Relaxed structures: R-3m PtCoO2(0001) on P3221 SiO2(01-11)

5 cells of PtCoO2(0001) on 1 of SiO2(01-11), with [10-10] along [2-1-10]; the film is strained by −0.1% and −2.8% in the plane and +0.7% along its normal. The learned potential PET-MAD placed the film on the substrate, for up to three pairs of terminations. DFT then relaxed up to 6 Å on each side of the interface, with the rest of the substrate held and the rest of the film rigid, and the same atoms of each slab alone.

The strained slab of R-3m PtCoO2(0001) alone (10 Co, 20 O and 10 Pt atoms), relaxed in r2SCAN+rVV10:
40
Lattice="4.874 0 0 2.437 6.8404 0 0 0 23.04" pbc="T T F"
Pt 4.042 0.91 6.592
Pt 1.605 2.278 6.592
Pt 4.042 3.646 6.592
Pt 6.479 5.014 6.592
Pt 4.042 6.383 6.592
O 4.036 0.903 8.637
O 1.599 2.272 8.637
O 4.036 3.64 8.637
O 6.473 5.008 8.637
O 4.036 6.376 8.637
Co 2.425 0.903 9.618
Co 4.862 2.271 9.618
Co 2.425 3.639 9.618
Co 4.862 5.008 9.618
Co 2.425 6.376 9.618
O 0.814 0.903 10.609
O 3.251 2.271 10.609
O 5.688 3.639 10.608
O 3.251 5.007 10.609
O 5.688 6.375 10.609
Pt 0.809 0.904 12.617
Pt 3.246 2.272 12.617
Pt 5.683 3.64 12.617
Pt 3.246 5.008 12.617
Pt 5.683 6.376 12.617
O 0.801 0.904 14.586
O 3.238 2.272 14.586
O 5.675 3.64 14.586
O 3.238 5.008 14.586
O 5.675 6.376 14.586
Co 4.066 0.904 15.604
Co 1.629 2.272 15.604
Co 4.066 3.64 15.604
Co 6.503 5.008 15.604
Co 4.066 6.376 15.604
O 2.45 0.903 16.492
O 4.886 2.271 16.492
O 2.45 3.639 16.492
O 4.886 5.007 16.492
O 2.45 6.375 16.492
